Relaxed structures from a DFT study of these cases:
- Ti (P63/mmc)
- pseudomorphic Ti on Pt(111)

They can include metastable forms and reference structures, such as a clean host or a free molecule. Learned potentials proposed many of the starting structures, and made any amorphous part.

Whole layers (Pt8Ti, net moment 2 μB), relaxed in r2SCAN+rVV10 with the first 2 atoms held:
9
Lattice="2.7759 0 0 1.3879 2.404 0 0 0 37.9" pbc="T T F"
Pt 1.388 0.801 2
Pt 2.776 1.603 4.266
Pt 4.163 2.404 6.521
Pt 1.386 0.8 8.779
Pt 2.774 1.602 11.042
Pt 4.16 2.402 13.312
Pt 1.383 0.799 15.609
Pt 2.77 1.599 17.994
Ti 4.158 2.4 20.127

Whole layers (Pt8Ti, net moment 0.8 μB), relaxed in r2SCAN+rVV10 with the first 2 atoms held:
9
Lattice="2.7759 0 0 1.3879 2.404 0 0 0 37.9" pbc="T T F"
Pt 1.388 0.801 2
Pt 2.776 1.603 4.266
Pt 0 0 6.521
Pt 1.388 0.801 8.779
Pt 2.776 1.603 11.044
Pt 2.775 0 13.314
Pt 1.387 0.801 15.607
Pt 2.775 1.603 17.983
Ti 1.387 0.801 20.118

Whole layers (Pt8Ti, net moment 1.1 μB), relaxed in PBEsol with the first 2 atoms held:
9
Lattice="2.7707 0 0 1.3854 2.3995 0 0 0 37.8295" pbc="T T F"
Pt 1.385 0.8 1.996
Pt 2.771 1.6 4.259
Pt 4.155 2.399 6.508
Pt 1.383 0.799 8.762
Pt 2.768 1.598 11.021
Pt 4.152 2.397 13.284
Pt 1.38 0.797 15.572
Pt 2.764 1.596 17.944
Ti 4.149 2.396 20.081

Whole layers (Pt8Ti, net moment 1.1 μB), relaxed in rev-vdW-DF2 with the first 2 atoms held:
9
Lattice="2.7964 0 0 1.3982 2.4218 0 0 0 38.1801" pbc="T T F"
Pt 1.398 0.807 2.015
Pt 2.796 1.615 4.298
Pt 0 0 6.569
Pt 1.398 0.807 8.843
Pt 2.797 1.615 11.123
Pt 0.001 0 13.408
Pt 1.399 0.808 15.719
Pt 2.798 1.615 18.121
Ti 0.002 0.001 20.264

Whole layers (Pt8Ti, net moment 1.2 μB), relaxed in RPBE with the first 2 atoms held:
9
Lattice="2.8235 0 0 1.4117 2.4452 0 0 0 38.5496" pbc="T T F"
Pt 1.412 0.815 2.034
Pt 2.823 1.63 4.34
Pt 2.823 0 6.631
Pt 1.41 0.814 8.928
Pt 2.822 1.629 11.229
Pt 4.233 2.444 13.536
Pt 1.409 0.813 15.871
Pt 2.819 1.628 18.305
Ti 4.231 2.442 20.465

Whole layers (Pt8Ti2, net moment 1.8 μB), relaxed in r2SCAN+rVV10 with the first 2 atoms held:
10
Lattice="2.7759 0 0 1.3879 2.404 0 0 0 37.9" pbc="T T F"
Pt 1.388 0.801 2
Pt 2.776 1.603 4.266
Pt 2.775 0 6.521
Pt 1.387 0.802 8.78
Pt 2.775 1.603 11.044
Pt 2.775 0.001 13.316
Pt 1.388 0.803 15.612
Pt 2.776 1.605 18.01
Ti 2.776 0.002 20.142
Ti 1.388 0.804 22.389

Whole layers (Pt8Ti2, net moment 1.5 μB), relaxed in r2SCAN+rVV10 with the first 2 atoms held:
10
Lattice="2.7759 0 0 1.3879 2.404 0 0 0 37.9" pbc="T T F"
Pt 1.388 0.801 2
Pt 2.776 1.603 4.266
Pt 4.163 2.404 6.521
Pt 1.387 0.801 8.779
Pt 2.776 1.603 11.042
Pt 0.003 0.001 13.312
Pt 1.395 0.803 15.608
Pt 2.785 1.605 17.997
Ti 0.01 0.003 20.146
Ti 2.786 1.606 22.397

Whole layers (Pt8Ti2, net moment 0.4 μB), relaxed in PBEsol with the first 2 atoms held:
10
Lattice="2.7707 0 0 1.3854 2.3995 0 0 0 37.8295" pbc="T T F"
Pt 1.385 0.8 1.996
Pt 2.771 1.6 4.259
Pt 0 0 6.508
Pt 1.385 0.8 8.762
Pt 2.771 1.599 11.021
Pt 1.386 2.399 13.286
Pt 1.386 0.799 15.573
Pt 2.771 1.599 17.955
Ti 1.386 2.398 20.08
Ti 1.386 0.799 22.296

Whole layers (Pt8Ti2, net moment 0.3 μB), relaxed in rev-vdW-DF2 with the first 2 atoms held:
10
Lattice="2.7964 0 0 1.3982 2.4218 0 0 0 38.1801" pbc="T T F"
Pt 1.398 0.807 2.015
Pt 2.796 1.615 4.298
Pt 0 0 6.568
Pt 1.398 0.807 8.842
Pt 2.797 1.614 11.122
Pt 1.398 2.42 13.408
Pt 1.398 0.806 15.719
Pt 2.797 1.613 18.129
Ti 1.398 2.42 20.257
Ti 1.398 0.805 22.474

Whole layers (Pt8Ti2, net moment 0.9 μB), relaxed in RPBE with the first 2 atoms held:
10
Lattice="2.8235 0 0 1.4117 2.4452 0 0 0 38.5496" pbc="T T F"
Pt 1.412 0.815 2.034
Pt 2.823 1.63 4.34
Pt 1.412 2.445 6.631
Pt 1.412 0.814 8.927
Pt 2.823 1.628 11.229
Pt 1.411 2.442 13.537
Pt 1.411 0.811 15.871
Pt 2.823 1.626 18.315
Ti 1.412 2.44 20.468
Ti 1.411 0.81 22.735

Whole layers (Pt8Ti3, net moment 1.5 μB), relaxed in r2SCAN+rVV10 with the first 2 atoms held:
11
Lattice="2.7759 0 0 1.3879 2.404 0 0 0 37.9" pbc="T T F"
Pt 1.388 0.801 2
Pt 2.776 1.603 4.266
Pt 2.776 0.001 6.521
Pt 1.387 0.803 8.779
Pt 2.775 1.605 11.042
Pt 2.775 0.003 13.313
Pt 1.387 0.805 15.609
Pt 2.775 1.607 18.005
Ti 2.775 0.005 20.136
Ti 1.387 0.806 22.48
Ti 2.775 1.608 24.84

Whole layers (Pt8Ti3, net moment 1.8 μB), relaxed in r2SCAN+rVV10 with the first 2 atoms held:
11
Lattice="2.7759 0 0 1.3879 2.404 0 0 0 37.9" pbc="T T F"
Pt 1.388 0.801 2
Pt 2.776 1.603 4.266
Pt 0 0 6.521
Pt 1.388 0.801 8.779
Pt 2.776 1.603 11.042
Pt 0.001 0.001 13.312
Pt 1.39 0.803 15.607
Pt 2.779 1.605 18.002
Ti 0.004 0.003 20.141
Ti 1.392 0.805 22.494
Ti 0.005 0.004 24.855

Whole layers (Pt8Ti3, net moment 0.1 μB), relaxed in PBEsol with the first 2 atoms held:
11
Lattice="2.7707 0 0 1.3854 2.3995 0 0 0 37.8295" pbc="T T F"
Pt 1.385 0.8 1.996
Pt 2.771 1.6 4.259
Pt 0 0 6.508
Pt 1.385 0.799 8.762
Pt 2.77 1.599 11.021
Pt 1.385 2.399 13.285
Pt 1.385 0.8 15.571
Pt 2.771 1.599 17.948
Ti 0 0 20.095
Ti 1.38 0.796 22.462
Ti 1.385 2.399 24.735

Whole layers (Pt8Ti3), relaxed in rev-vdW-DF2 with the first 2 atoms held:
11
Lattice="2.7964 0 0 1.3982 2.4218 0 0 0 38.1801" pbc="T T F"
Pt 1.398 0.807 2.015
Pt 2.796 1.615 4.298
Pt 0 0 6.569
Pt 1.399 0.807 8.843
Pt 2.797 1.615 11.123
Pt 0.001 0.001 13.408
Pt 1.399 0.808 15.717
Pt 2.798 1.616 18.125
Ti 0.001 0.001 20.275
Ti 1.399 0.807 22.639
Ti 0.002 0.001 24.918

Whole layers (Pt8Ti3, net moment 1 μB), relaxed in RPBE with the first 2 atoms held:
11
Lattice="2.8235 0 0 1.4117 2.4452 0 0 0 38.5496" pbc="T T F"
Pt 1.412 0.815 2.034
Pt 2.823 1.63 4.34
Pt 0.001 0.001 6.631
Pt 1.414 0.817 8.927
Pt 2.827 1.633 11.227
Pt 0.004 0.004 13.535
Pt 1.417 0.82 15.868
Pt 2.83 1.636 18.309
Ti 0.008 0.007 20.473
Ti 1.42 0.822 22.861
Ti 0.009 0.008 25.255

Whole layers (Pt8Ti), relaxed in r2SCAN+rVV10 with the first 2 atoms held:
9
Lattice="2.7759 0 0 1.3879 2.404 0 0 0 37.9" pbc="T T F"
Pt 1.388 0.801 2
Pt 2.776 1.603 4.266
Pt 4.161 2.402 6.52
Pt 1.385 0.8 8.776
Pt 2.773 1.601 11.045
Pt 4.16 2.402 13.342
Pt 1.383 0.798 15.721
Ti 2.77 1.599 17.872
Pt 4.157 2.4 19.999

Whole layers (Pt8Ti), relaxed in r2SCAN+rVV10 with the first 2 atoms held:
9
Lattice="2.7759 0 0 1.3879 2.404 0 0 0 37.9" pbc="T T F"
Pt 1.388 0.801 2
Pt 2.776 1.603 4.266
Pt 0.002 0 6.52
Pt 1.392 0.802 8.775
Pt 2.782 1.604 11.044
Pt 0.008 0.002 13.34
Pt 1.398 0.804 15.722
Ti 2.786 1.605 17.878
Pt 1.399 0.804 20.011

Whole layers (Pt8Ti), relaxed in PBEsol with the first 2 atoms held:
9
Lattice="2.7707 0 0 1.3854 2.3995 0 0 0 37.8295" pbc="T T F"
Pt 1.385 0.8 1.996
Pt 2.771 1.6 4.259
Pt 4.154 2.399 6.507
Pt 1.382 0.799 8.759
Pt 2.766 1.599 11.022
Pt 4.151 2.398 13.31
Pt 1.379 0.798 15.68
Ti 2.764 1.599 17.834
Pt 1.378 0.798 19.957

Whole layers (Pt8Ti), relaxed in rev-vdW-DF2 with the first 2 atoms held:
9
Lattice="2.7964 0 0 1.3982 2.4218 0 0 0 38.1801" pbc="T T F"
Pt 1.398 0.807 2.015
Pt 2.796 1.615 4.298
Pt 4.193 2.421 6.568
Pt 1.395 0.806 8.84
Pt 2.792 1.613 11.124
Pt 4.19 2.42 13.435
Pt 1.392 0.805 15.833
Ti 2.79 1.612 17.992
Pt 1.392 0.805 20.123

Whole layers (Pt8Ti), relaxed in RPBE with the first 2 atoms held:
9
Lattice="2.8235 0 0 1.4117 2.4452 0 0 0 38.5496" pbc="T T F"
Pt 1.412 0.815 2.034
Pt 2.823 1.63 4.34
Pt 0.001 0 6.63
Pt 1.414 0.816 8.923
Pt 2.827 1.631 11.229
Pt 0.006 0.002 13.564
Pt 1.42 0.817 15.992
Ti 2.833 1.633 18.173
Pt 1.422 0.818 20.328
